Relaxed point defects in Zn3Ta2O8 (C2/c)

Each is one defect in a periodic cell, named by the atoms that it adds and removes. Nearby atoms may have rearranged, and its site needn't be the most stable one. Unless it was free, the lattice is the bulk crystal's, which may come from another functional.

O in place of one Ta atom (O65Ta15Zn24, charge -4, atomic moments summing to 0.9 μB), loosely relaxed in r2SCAN:
104
Lattice="-4.6877 0 -8.5331 8.8657 -8.4105 -0.0038 -8.8657 -8.4105 0.0038" pbc="T T T"
Zn -3.324 -12.763 -8.477
Zn 1.027 -8.624 -8.489
Zn -10.581 -8.283 -8.461
Zn -6.109 -4.063 -8.482
Zn -6.157 -12.364 -8.419
O -4.555 -3.119 -7.784
O -0.322 -11.768 -7.662
O -4.62 -11.473 -7.694
O -9.056 -7.3 -7.729
O -4.708 -15.977 -7.609
O -9.213 -11.717 -7.622
O -4.851 -7.583 -7.58
O -0.003 -7.255 -7.61
Ta -8.958 -5.438 -7.473
Ta -4.608 -1.251 -7.481
Ta -4.458 -9.56 -7.424
Ta -0.024 -5.462 -7.365
O -2.179 -13.732 -7.291
O -6.685 -9.569 -7.301
O 2.252 -9.585 -7.314
O -11.533 -9.485 -7.285
O -7.07 -5.258 -7.29
O -2.16 -5.301 -7.291
O -7.002 -13.586 -7.197
O -2.653 -9.572 -7.205
Zn -1.228 -10.554 -6.418
Zn -5.785 -6.419 -6.388
Zn -1.356 -2.214 -6.382
Zn 3.156 -6.392 -6.339
O -0.39 -13.746 -5.504
O -4.373 -13.601 -5.522
O 4.05 -9.648 -5.508
O -4.891 -9.523 -5.47
O -8.933 -9.418 -5.516
O -4.454 -5.253 -5.525
Ta -7.032 -9.603 -5.392
O 0.022 -9.463 -5.412
Ta -2.557 -5.428 -5.384
O -0.46 -5.38 -5.436
Ta -2.49 -13.813 -5.319
O 2.195 -7.614 -5.296
O -2.216 -11.755 -5.154
Ta 1.943 -9.449 -5.189
O -2.324 -3.374 -5.151
O -2.389 -15.687 -5.114
O 1.998 -11.477 -5.144
O -6.892 -11.407 -5.147
O -6.755 -7.52 -5.129
O -2.502 -7.293 -5.068
Zn -5.3 -12.202 -4.502
Zn -5.36 -3.943 -4.384
Zn 0.736 -12.717 -4.317
Zn 5.187 -8.664 -4.347
Zn -9.761 -8.193 -4.263
Zn -0.919 -8.189 -4.308
Zn -3.776 -8.6 -4.232
Zn 0.307 -5.217 -3.641
O 2.252 -5.03 -3.618
O -2.235 -9.544 -3.489
O -6.663 -5.335 -3.478
O -2.104 -1.213 -3.518
O -2.397 -13.479 -3.361
O -6.923 -9.255 -3.368
O -2.409 -5.113 -3.391
O 2.074 -9.449 -3.263
Ta -2.159 -11.408 -3.187
Ta -6.605 -7.198 -3.162
Ta -2.135 -3.06 -3.174
O -0.273 -11.629 -3.02
O -4.253 -11.49 -3.036
O -4.708 -7.379 -3.025
O -8.731 -7.23 -2.983
O -0.063 -7.061 -3.039
O -0.26 -3.374 -2.981
O -4.254 -3.13 -3.038
O 4.568 -7.637 -2.945
O 2.977 -5.777 -2.756
Zn -7.844 -10.495 -2.189
Zn -3.411 -14.628 -2.128
Zn 0.984 -10.484 -2.063
Zn -3.309 -6.285 -2.116
Zn 3.08 -8.234 -2.013
O 2.368 -3.203 -1.259
O 2.337 -11.65 -1.217
O -2.491 -11.453 -1.231
O -2.073 -7.396 -1.187
O -6.92 -7.278 -1.209
O -2.502 -3.117 -1.228
Ta 4.228 -11.453 -1.096
O 6.802 -7.386 -1.109
Ta -0.019 -7.242 -1.091
Ta -0.201 -15.611 -1.022
Ta -4.604 -11.446 -1.041
O 4.307 -9.598 -0.881
O -0.022 -9.331 -0.887
O 1.811 -7.385 -0.947
O -4.344 -5.111 -0.903
O 0.081 -0.884 -0.924
O -4.562 -9.564 -0.788
O -0.117 -5.339 -0.765
O 4.635 -5.05 -0.805
O -0.135 -13.742 -0.723
Zn -2.991 -8.618 -0.091
Zn 1.442 -4.444 -0.066

Zn in place of one O atom (O63Ta16Zn25, charge +2), loosely relaxed in r2SCAN:
104
Lattice="-4.6877 0 -8.5331 8.8657 -8.4105 -0.0038 -8.8657 -8.4105 0.0038" pbc="T T T"
Zn -6.081 -12.462 -8.512
Zn -7.699 -8.517 -8.506
Zn -1.676 -8.235 -8.478
Zn -6.133 -4.006 -8.467
Zn -10.565 -8.135 -8.438
Zn -3.313 -4.312 -8.414
O -4.573 -11.494 -7.757
O -0.14 -7.267 -7.796
O -4.821 -15.952 -7.651
O -9.184 -11.749 -7.676
O -9.01 -7.256 -7.693
O -4.621 -3.027 -7.719
O -0.359 -11.756 -7.65
O -4.759 -7.567 -7.633
Ta -4.512 -9.614 -7.486
Ta -0.099 -5.413 -7.457
Ta -4.492 -1.15 -7.452
O -7.069 -13.665 -7.364
O 2.202 -9.572 -7.355
Ta -8.932 -5.373 -7.436
O -2.199 -13.805 -7.307
O -6.614 -9.53 -7.282
O -11.47 -9.449 -7.3
O -2.627 -9.448 -7.294
O -2.175 -5.325 -7.278
O -7.038 -5.248 -7.262
Zn -1.344 -10.641 -6.402
Zn -5.721 -6.406 -6.38
Zn 3.102 -6.373 -6.389
Zn -1.326 -2.236 -6.399
O -0.471 -13.695 -5.491
O -4.446 -13.595 -5.54
O -4.808 -9.737 -5.469
Ta 1.866 -9.673 -5.461
O -8.908 -9.465 -5.502
O -0.022 -9.476 -5.494
O 3.968 -9.503 -5.514
O -4.391 -5.257 -5.514
O -0.352 -5.348 -5.508
Ta -2.553 -13.876 -5.363
Ta -7.043 -9.633 -5.345
Ta -2.504 -5.422 -5.314
O -2.414 -11.741 -5.172
O -6.632 -7.624 -5.172
O -2.264 -3.37 -5.153
O -6.861 -11.514 -5.089
O 1.97 -11.509 -5.109
O 2.097 -7.542 -5.15
O -2.514 -15.726 -5.048
O -2.461 -7.298 -5.047
Zn -4.9 -11.774 -4.932
Zn -0.955 -8.253 -4.289
Zn -9.833 -8.245 -4.274
Zn -5.344 -4.026 -4.333
Zn 0.68 -12.84 -4.222
Zn 5.082 -8.659 -4.195
Zn -3.775 -8.615 -4.249
Zn 0.894 -4.556 -4.173
O -2.254 -9.58 -3.47
O -6.649 -5.378 -3.539
O -2.238 -1.166 -3.465
O -2.44 -13.489 -3.391
O 2.005 -9.39 -3.373
O -6.877 -9.292 -3.38
O -2.398 -5.084 -3.354
Ta -2.171 -11.449 -3.207
Ta 2.21 -7.495 -3.195
Ta -6.577 -7.237 -3.185
Ta -2.101 -3.04 -3.176
O -0.29 -11.608 -3.055
O 4.104 -7.365 -3.052
O -8.71 -7.28 -3.061
O -0.214 -3.223 -3.074
O -4.27 -3.092 -3.05
O -4.329 -11.493 -3.029
O -4.688 -7.399 -3.028
O 0.159 -7.299 -3.029
Zn 2.679 -4.853 -2.459
Zn -3.412 -14.623 -2.143
Zn 0.989 -10.505 -2.087
Zn -7.848 -10.426 -2.132
Zn -3.407 -6.215 -2.131
O 2.344 -11.619 -1.254
O 6.77 -7.372 -1.294
O 2.365 -3.228 -1.261
O -2.529 -11.521 -1.228
O -6.942 -7.268 -1.241
O -2.074 -7.348 -1.222
O 1.935 -7.29 -1.249
O -2.499 -3.082 -1.238
Ta -0.201 -15.62 -1.121
Ta 4.239 -11.428 -1.122
Ta -4.531 -11.292 -1.054
Ta -0.194 -7.18 -1.053
O 4.315 -5.074 -1.001
O 0.072 -9.272 -0.905
O -4.354 -5.067 -0.88
O 0.079 -0.848 -0.898
O -0.109 -13.755 -0.821
O 4.291 -9.554 -0.822
O -4.556 -9.46 -0.777
O -0.079 -5.325 -0.743
Zn 1.438 -12.859 -0.057
Zn 5.836 -8.607 -0.119

Zn in place of one O atom (O63Ta16Zn25, charge +4), loosely relaxed in r2SCAN:
104
Lattice="-4.6877 0 -8.5331 8.8657 -8.4105 -0.0038 -8.8657 -8.4105 0.0038" pbc="T T T"
Zn -1.671 -8.205 -8.533
Zn -3.156 -12.47 -8.295
Zn -6.585 -11.744 -7.892
O -4.648 -15.825 -7.765
O -9.21 -7.3 -7.836
O -0.122 -7.277 -7.761
O -0.476 -11.819 -7.665
O -9.117 -11.731 -7.662
O -4.638 -11.445 -7.736
O -4.84 -7.572 -7.667
O -4.575 -3.188 -7.707
O -11.511 -9.321 -7.472
Ta -8.956 -5.416 -7.524
Ta -4.457 -9.529 -7.439
Ta -0.078 -5.424 -7.437
O -7.087 -5.287 -7.352
Ta -4.562 -1.39 -7.393
O -2.298 -13.841 -7.312
O -7.046 -13.557 -7.297
O -6.668 -9.704 -7.341
O -2.586 -9.448 -7.306
O 2.336 -9.443 -7.339
O -2.165 -5.314 -7.326
Zn -11.606 -7.353 -7.066
Zn -5.746 -14.724 -6.45
Zn -1.311 -2.187 -6.486
Zn -1.252 -10.572 -6.399
Zn -5.732 -6.371 -6.439
O -0.461 -13.723 -5.558
O -8.876 -9.427 -5.577
O -4.38 -13.631 -5.515
O 4.102 -9.592 -5.511
O -4.893 -9.473 -5.515
O 0.017 -9.376 -5.544
O -0.442 -5.385 -5.507
O -4.457 -5.215 -5.544
Ta -2.571 -5.383 -5.383
Ta -6.991 -9.609 -5.333
Ta 1.885 -9.525 -5.344
Ta -2.496 -13.643 -5.189
O 1.988 -11.407 -5.16
O -6.767 -7.525 -5.225
O 2.277 -7.522 -5.182
O -2.283 -3.306 -5.211
O -2.5 -15.658 -5.122
O -2.264 -11.693 -5.137
O -6.907 -11.48 -5.072
O -2.536 -7.25 -5.062
Zn 0.665 -12.688 -4.37
Zn -9.824 -8.227 -4.393
Zn -0.964 -8.143 -4.37
Zn -5.351 -3.931 -4.389
Zn -5.368 -12.429 -4.331
Zn 0.642 -4.454 -4.255
Zn -3.8 -8.579 -4.191
Zn 5.069 -8.632 -4.123
O -6.703 -5.259 -3.577
O -2.229 -9.482 -3.453
O 2.204 -5.316 -3.488
O -2.205 -1.102 -3.473
O -6.92 -9.231 -3.386
O 2.024 -9.243 -3.402
O -2.471 -5.028 -3.414
O -2.366 -13.463 -3.297
Ta -6.665 -7.096 -3.317
Ta 2.292 -7.175 -3.17
Ta -2.169 -2.996 -3.224
O -0.247 -11.562 -3.069
O -4.249 -11.526 -3.061
Ta -2.127 -11.317 -3.089
O 0.161 -7.273 -3.077
O -8.784 -7.244 -3.079
O -0.287 -3.207 -3.083
O -4.304 -3.004 -3.073
O -4.805 -7.365 -2.998
O 4.186 -7.358 -2.988
Zn -7.772 -10.558 -2.273
Zn 1.041 -10.394 -2.155
Zn -3.416 -6.201 -2.193
Zn -3.387 -14.609 -2.085
O 2.319 -11.577 -1.262
O -7.066 -7.206 -1.298
O -2.524 -3.075 -1.261
Ta -0.197 -16.05 -1.198
O -2.492 -11.455 -1.208
O -2.137 -7.366 -1.248
O 6.822 -7.309 -1.193
Ta -0.239 -7.246 -1.157
O 1.918 -7.246 -1.239
O 2.335 -3.168 -1.226
Ta -4.629 -11.496 -1.136
Ta 4.228 -11.416 -1.144
O -0.034 -1.06 -0.97
O -4.429 -9.608 -0.909
O 0.08 -9.257 -0.901
O -4.38 -5.056 -0.938
O 4.469 -5.075 -0.898
O 4.321 -9.561 -0.769
O -0.135 -5.373 -0.833
Zn -5.723 -8.324 -0.547
Zn 1.438 -4.526 -0.142
Zn -1.443 -4.101 -0.061
Zn -3.018 -8.595 -0.012
Zn 5.819 -8.592 -0.046

Zn in place of one O atom (O63Ta16Zn25, charge -2), loosely relaxed in r2SCAN:
104
Lattice="-4.6877 0 -8.5331 8.8657 -8.4105 -0.0038 -8.8657 -8.4105 0.0038" pbc="T T T"
Zn -6.079 -12.418 -8.492
Zn -7.657 -8.557 -8.451
Zn -10.553 -8.164 -8.485
Zn -3.387 -4.394 -8.499
Zn -6.163 -4.003 -8.474
O -0.17 -7.232 -7.801
O -4.613 -3.026 -7.78
O -4.776 -15.936 -7.675
O -0.315 -11.754 -7.668
O -4.543 -11.517 -7.719
O -9.01 -7.254 -7.705
O -9.176 -11.712 -7.621
O -4.795 -7.614 -7.606
Ta -4.519 -1.148 -7.463
Ta -4.509 -9.641 -7.43
Ta -8.922 -5.381 -7.448
Ta -0.074 -5.366 -7.443
O -2.145 -13.752 -7.343
O -7.042 -13.636 -7.323
O -6.627 -9.628 -7.254
O -2.608 -9.458 -7.321
O 2.245 -9.501 -7.325
O -11.481 -9.426 -7.303
O -2.197 -5.312 -7.314
O -7.038 -5.223 -7.237
Zn -1.289 -10.604 -6.445
Zn -5.724 -6.426 -6.397
Zn 3.119 -6.372 -6.411
Zn -1.301 -2.181 -6.384
O -4.344 -13.635 -5.683
O 0.001 -9.432 -5.567
O -0.387 -13.729 -5.5
O -8.83 -9.481 -5.476
O -4.834 -9.538 -5.477
O 4.023 -9.525 -5.526
O -0.441 -5.312 -5.518
O -4.421 -5.223 -5.538
Ta -2.5 -13.828 -5.374
Ta -2.516 -5.395 -5.36
Ta -6.923 -9.724 -5.287
Ta 1.899 -9.547 -5.339
O -2.219 -11.761 -5.193
O -6.694 -7.558 -5.151
O 2.137 -7.525 -5.23
O -2.299 -3.337 -5.172
O -2.445 -15.693 -5.058
O 1.986 -11.437 -5.059
O -2.475 -7.266 -5.071
O -6.807 -11.529 -4.984
Zn -0.937 -8.236 -4.351
Zn -5.348 -3.988 -4.351
Zn -9.779 -8.236 -4.337
Zn -5.436 -12.872 -4.205
Zn 0.679 -12.74 -4.229
Zn -3.776 -8.572 -4.215
Zn 5.08 -8.646 -4.168
Zn 0.8 -4.812 -4.028
O -2.236 -9.542 -3.544
O -6.663 -5.31 -3.501
O -2.203 -1.149 -3.498
O -2.478 -13.461 -3.4
O 1.971 -9.193 -3.408
O -2.415 -5.062 -3.379
O -6.842 -9.25 -3.345
Ta -2.19 -11.407 -3.232
Ta -6.595 -7.184 -3.216
Ta 2.204 -7.001 -3.249
Ta -2.1 -3.019 -3.195
O -8.717 -7.256 -3.062
O -4.278 -3.055 -3.057
O -0.276 -11.549 -3.031
O -4.237 -11.404 -3.01
O 4.145 -7.488 -3.006
O -4.699 -7.337 -3.033
O 0.058 -7.324 -3.023
O -0.238 -3.175 -3.048
Zn -3.542 -14.61 -2.209
Zn 1.025 -10.335 -2.153
Zn -7.838 -10.4 -2.147
Zn -3.345 -6.231 -2.121
Zn 2.427 -4.867 -2.096
O 2.348 -11.544 -1.263
O 6.76 -7.309 -1.276
O -2.496 -3.064 -1.254
O -2.441 -11.433 -1.224
O 1.804 -7.465 -1.218
O -2.117 -7.437 -1.233
O -6.944 -7.257 -1.25
O 2.428 -3.047 -1.226
Ta -0.215 -15.595 -1.125
Ta 4.248 -11.412 -1.128
Ta -4.48 -11.294 -1.061
Ta -0.182 -7.271 -1.08
O -0.05 -9.356 -0.852
O -4.326 -5.055 -0.905
O 4.542 -4.975 -0.884
O 0.055 -0.828 -0.923
O -0.093 -13.73 -0.82
O 4.36 -9.562 -0.78
O -4.511 -9.447 -0.733
O -0.25 -5.413 -0.668
Zn 1.438 -12.793 -0.054
Zn 5.854 -8.544 -0.058
Zn 3.025 -8.243 -0.015

Zn in place of one O atom (O63Ta16Zn25, charge -4), loosely relaxed in r2SCAN:
104
Lattice="-4.6877 0 -8.5331 8.8657 -8.4105 -0.0038 -8.8657 -8.4105 0.0038" pbc="T T T"
Zn -10.541 -8.228 -8.48
Zn -1.644 -8.231 -8.533
Zn -6.128 -4.024 -8.506
Zn -5.993 -12.54 -8.419
Zn -3.295 -4.267 -8.421
O -0.187 -7.205 -7.788
O -4.73 -15.979 -7.661
O -0.292 -11.771 -7.658
O -4.489 -11.508 -7.722
O -8.995 -7.28 -7.72
O -4.639 -3.043 -7.719
O -9.125 -11.718 -7.585
O -4.751 -7.573 -7.615
Ta -4.499 -9.637 -7.46
Ta -0.046 -5.299 -7.488
O -2.103 -13.755 -7.356
Ta -8.917 -5.411 -7.441
Ta -4.518 -1.157 -7.443
O -7.018 -13.716 -7.279
O -6.611 -9.561 -7.29
O -11.475 -9.454 -7.271
O -2.601 -9.451 -7.326
O 2.248 -9.517 -7.327
O -2.196 -5.34 -7.306
O -7.015 -5.243 -7.282
Zn -1.314 -10.64 -6.42
Zn 3.146 -6.452 -6.392
Zn -5.712 -6.418 -6.396
Zn -1.267 -2.208 -6.4
O -4.331 -13.646 -5.791
O -0.012 -9.453 -5.582
O -0.367 -13.774 -5.499
O -4.841 -9.515 -5.512
O 4.015 -9.548 -5.507
O -8.838 -9.439 -5.493
O -0.446 -5.292 -5.515
O -4.407 -5.24 -5.509
Ta -2.5 -13.742 -5.355
Ta -2.489 -5.423 -5.357
Ta -6.936 -9.691 -5.334
Ta 1.88 -9.604 -5.34
O 2.116 -7.585 -5.25
O -2.256 -11.776 -5.216
O -6.693 -7.544 -5.165
O -2.315 -3.339 -5.181
O -2.466 -15.664 -5.067
O -6.822 -11.508 -5.114
O 1.982 -11.492 -5.078
O -2.443 -7.287 -5.07
Zn -5.538 -12.888 -4.363
Zn -9.785 -8.166 -4.371
Zn -0.931 -8.305 -4.299
Zn -5.36 -4.016 -4.327
Zn 0.609 -12.735 -4.172
Zn -3.768 -8.599 -4.238
Zn 5.13 -8.613 -4.218
Zn 0.768 -4.805 -4.073
O -2.256 -9.523 -3.494
O -6.682 -5.321 -3.489
O -2.174 -1.143 -3.523
O -2.58 -13.491 -3.393
O -6.825 -9.265 -3.383
O 1.891 -9.256 -3.42
O -2.388 -5.07 -3.381
Ta 2.229 -7.068 -3.277
O -4.45 -11.582 -3.198
Ta -6.58 -7.193 -3.211
Ta -2.105 -3.005 -3.222
Ta -2.389 -11.388 -3.084
O -8.688 -7.279 -3.065
O -4.675 -7.323 -3.077
O -0.238 -3.17 -3.095
O -4.269 -3.075 -3.05
O -0.339 -11.591 -3.006
O 0.078 -7.29 -3.038
O 4.081 -7.722 -2.938
Zn 4.664 -5.902 -2.609
Zn -7.784 -10.436 -2.164
Zn 0.936 -10.416 -2.168
Zn 2.319 -4.855 -2.169
Zn -3.342 -6.229 -2.133
O 2.369 -11.544 -1.264
O -6.881 -7.3 -1.267
O -2.475 -3.077 -1.27
Ta -4.344 -11.279 -1.199
O 1.825 -7.466 -1.214
O -2.074 -7.371 -1.217
O 6.834 -7.406 -1.233
O 2.381 -3.149 -1.225
Ta -0.211 -15.651 -1.131
O -2.339 -11.545 -1.087
Ta 4.265 -11.417 -1.107
Ta -0.128 -7.222 -1.072
O -0.044 -9.32 -0.863
O -4.316 -5.067 -0.906
O 4.58 -4.957 -0.878
O 0.122 -0.876 -0.912
O -0.023 -13.792 -0.788
O -4.528 -9.435 -0.809
O 4.375 -9.583 -0.728
O -0.116 -5.352 -0.693
Zn 1.483 -12.818 -0.068
Zn -2.974 -8.574 -0.008
Zn 5.836 -8.492 -0.024

Zn in place of one O atom (O63Ta16Zn25, charge +3, atomic moments summing to 0.6 μB), loosely relaxed in r2SCAN:
104
Lattice="-4.6877 0 -8.5331 8.8657 -8.4105 -0.0038 -8.8657 -8.4105 0.0038" pbc="T T T"
Zn -6.076 -12.452 -8.516
Zn -7.711 -8.531 -8.513
Zn -1.683 -8.192 -8.506
Zn -6.162 -3.988 -8.477
Zn -10.57 -8.132 -8.436
Zn -3.37 -4.257 -8.236
O -4.557 -11.454 -7.823
O -0.127 -7.268 -7.799
O -4.842 -15.948 -7.66
O -9.185 -11.77 -7.683
O -0.353 -11.742 -7.661
O -9.009 -7.258 -7.708
O -4.685 -3.001 -7.674
O -4.754 -7.542 -7.639
Ta -4.484 -9.594 -7.478
Ta -8.936 -5.373 -7.452
Ta -4.493 -1.118 -7.466
O 2.183 -9.584 -7.392
Ta -0.076 -5.419 -7.44
O -2.198 -13.798 -7.318
O -7.056 -13.644 -7.347
O -11.474 -9.454 -7.298
O -6.594 -9.519 -7.291
O -2.603 -9.405 -7.293
O -7.041 -5.258 -7.289
O -2.164 -5.344 -7.268
Zn -1.334 -10.622 -6.412
Zn -5.739 -6.398 -6.378
Zn 3.116 -6.359 -6.396
Zn -1.311 -2.232 -6.416
O -0.471 -13.698 -5.505
O -4.448 -13.582 -5.541
O -4.791 -9.742 -5.475
Ta 1.868 -9.744 -5.519
O -8.883 -9.476 -5.509
O -0.004 -9.473 -5.486
O 3.938 -9.469 -5.524
O -0.351 -5.384 -5.494
O -4.392 -5.256 -5.523
Ta -2.548 -13.86 -5.375
Ta -7.015 -9.613 -5.351
Ta -2.514 -5.441 -5.298
O -2.396 -11.726 -5.178
O 1.96 -11.564 -5.166
O -6.628 -7.63 -5.169
O 2.08 -7.524 -5.156
O -2.234 -3.381 -5.161
O -2.506 -15.713 -5.067
O -6.846 -11.518 -5.046
O -2.466 -7.309 -5.033
Zn -4.901 -11.793 -4.877
Zn -9.823 -8.238 -4.302
Zn -0.941 -8.244 -4.3
Zn 0.761 -4.378 -4.274
Zn -5.35 -4.039 -4.327
Zn 0.668 -12.878 -4.211
Zn -3.766 -8.644 -4.214
Zn 5.09 -8.631 -4.228
O -2.213 -9.564 -3.451
O -6.64 -5.387 -3.537
O -2.244 -1.153 -3.496
O -2.442 -13.476 -3.406
O 2.039 -9.48 -3.386
O -6.864 -9.297 -3.376
O -2.398 -5.081 -3.351
Ta 2.196 -7.629 -3.26
Ta -2.165 -11.438 -3.212
Ta -6.568 -7.246 -3.168
Ta -2.133 -3.021 -3.185
O -0.282 -11.626 -3.053
O -8.706 -7.281 -3.073
O 4.077 -7.346 -3.087
O -4.268 -3.089 -3.065
O -4.296 -11.425 -3.035
O -4.681 -7.412 -3.017
O 0.2 -7.321 -3.021
O -0.229 -3.212 -3.046
Zn -3.405 -14.63 -2.188
Zn 0.963 -10.546 -2.059
Zn -7.813 -10.45 -2.124
Zn -3.414 -6.212 -2.132
Zn 2.544 -5.185 -1.92
O 2.345 -11.64 -1.267
O 6.761 -7.385 -1.321
O 2.005 -7.086 -1.287
O -2.538 -11.533 -1.229
O -6.947 -7.262 -1.237
O -2.068 -7.335 -1.216
O 2.343 -3.315 -1.238
O -2.512 -3.053 -1.246
Ta -0.215 -15.623 -1.143
Ta 4.23 -11.419 -1.125
Ta -4.537 -11.312 -1.085
Ta -0.206 -7.15 -1.043
O 4.348 -5.106 -0.988
O 4.248 -9.536 -0.857
O 0.185 -9.197 -0.917
O -4.356 -5.06 -0.891
O 0.099 -0.851 -0.908
O -0.12 -13.762 -0.826
O -4.579 -9.488 -0.763
O -0.045 -5.289 -0.741
Zn 5.813 -8.615 -0.154
Zn 1.436 -12.877 -0.074

Zn in place of one O atom (O63Ta16Zn25, charge +1, atomic moments summing to 0.7 μB), loosely relaxed in r2SCAN:
104
Lattice="-4.6877 0 -8.5331 8.8657 -8.4105 -0.0038 -8.8657 -8.4105 0.0038" pbc="T T T"
Zn -6.078 -12.476 -8.512
Zn -7.687 -8.508 -8.493
Zn -1.68 -8.271 -8.533
Zn -6.138 -4.021 -8.466
Zn -10.568 -8.149 -8.442
Zn -3.322 -4.315 -8.408
O -0.164 -7.277 -7.813
O -4.798 -15.948 -7.66
O -0.36 -11.757 -7.659
O -9.182 -11.748 -7.658
O -4.576 -11.522 -7.728
O -9.023 -7.256 -7.683
O -4.627 -3.032 -7.727
O -4.768 -7.589 -7.614
Ta -4.522 -9.635 -7.494
Ta -0.096 -5.426 -7.459
O -7.066 -13.669 -7.361
Ta -8.94 -5.373 -7.438
Ta -4.515 -1.153 -7.44
O -2.2 -13.789 -7.302
O 2.214 -9.56 -7.339
O -11.48 -9.452 -7.305
O -6.626 -9.547 -7.269
O -2.634 -9.471 -7.318
O -2.177 -5.332 -7.29
O -7.047 -5.249 -7.25
Zn -1.348 -10.643 -6.409
Zn -5.724 -6.413 -6.381
Zn 3.124 -6.361 -6.397
Zn -1.339 -2.235 -6.4
O -0.465 -13.684 -5.487
O -4.435 -13.581 -5.534
O -4.813 -9.744 -5.465
O -8.912 -9.472 -5.494
O -0.04 -9.484 -5.506
O 3.993 -9.54 -5.513
O -0.374 -5.357 -5.519
O -4.392 -5.262 -5.524
Ta -2.547 -13.869 -5.352
Ta 1.857 -9.635 -5.409
Ta -7.045 -9.647 -5.335
O 2.125 -7.579 -5.252
Ta -2.499 -5.433 -5.321
O -2.4 -11.736 -5.161
O -6.636 -7.631 -5.168
O -2.272 -3.378 -5.157
O -6.858 -11.519 -5.078
O 1.979 -11.495 -5.072
O -2.47 -7.308 -5.056
O -2.507 -15.719 -5.048
Zn -4.902 -11.774 -4.904
Zn -3.781 -8.621 -4.253
Zn -9.842 -8.252 -4.272
Zn -0.956 -8.26 -4.289
Zn -5.335 -4.022 -4.349
Zn 0.689 -12.817 -4.221
Zn 5.057 -8.659 -4.175
Zn 0.957 -4.646 -4.182
O -2.257 -9.574 -3.466
O -6.649 -5.382 -3.538
O -2.243 -1.177 -3.474
O -2.427 -13.48 -3.38
O -6.876 -9.299 -3.371
O 1.974 -9.279 -3.409
O -2.403 -5.092 -3.362
Ta 2.165 -7.252 -3.277
Ta -2.15 -11.44 -3.195
Ta -6.576 -7.239 -3.185
Ta -2.086 -3.054 -3.182
O -8.71 -7.29 -3.063
O 4.097 -7.312 -3.137
O -0.203 -3.244 -3.088
O -4.264 -3.103 -3.055
O -0.269 -11.583 -3.043
O -4.309 -11.475 -3.013
O -4.687 -7.402 -3.029
O 0.101 -7.265 -3.028
Zn 2.646 -4.863 -2.34
Zn -3.442 -14.637 -2.169
Zn -7.856 -10.438 -2.133
Zn 1.043 -10.414 -2.136
Zn -3.385 -6.233 -2.125
O 2.343 -11.6 -1.263
O 6.763 -7.364 -1.294
O -2.508 -11.503 -1.215
O -2.071 -7.357 -1.205
O 1.866 -7.361 -1.229
O -6.941 -7.273 -1.244
O 2.379 -3.203 -1.235
O -2.491 -3.098 -1.246
Ta -0.207 -15.631 -1.122
Ta 4.243 -11.433 -1.135
Ta -4.508 -11.291 -1.04
Ta -0.162 -7.197 -1.045
O 4.37 -5.053 -0.974
O 0.015 -9.316 -0.895
O -4.351 -5.077 -0.883
O 0.068 -0.853 -0.906
O -0.102 -13.761 -0.829
O 4.325 -9.564 -0.839
O -4.541 -9.458 -0.757
O -0.089 -5.332 -0.722
Zn 1.437 -12.847 -0.067
Zn 5.845 -8.601 -0.094
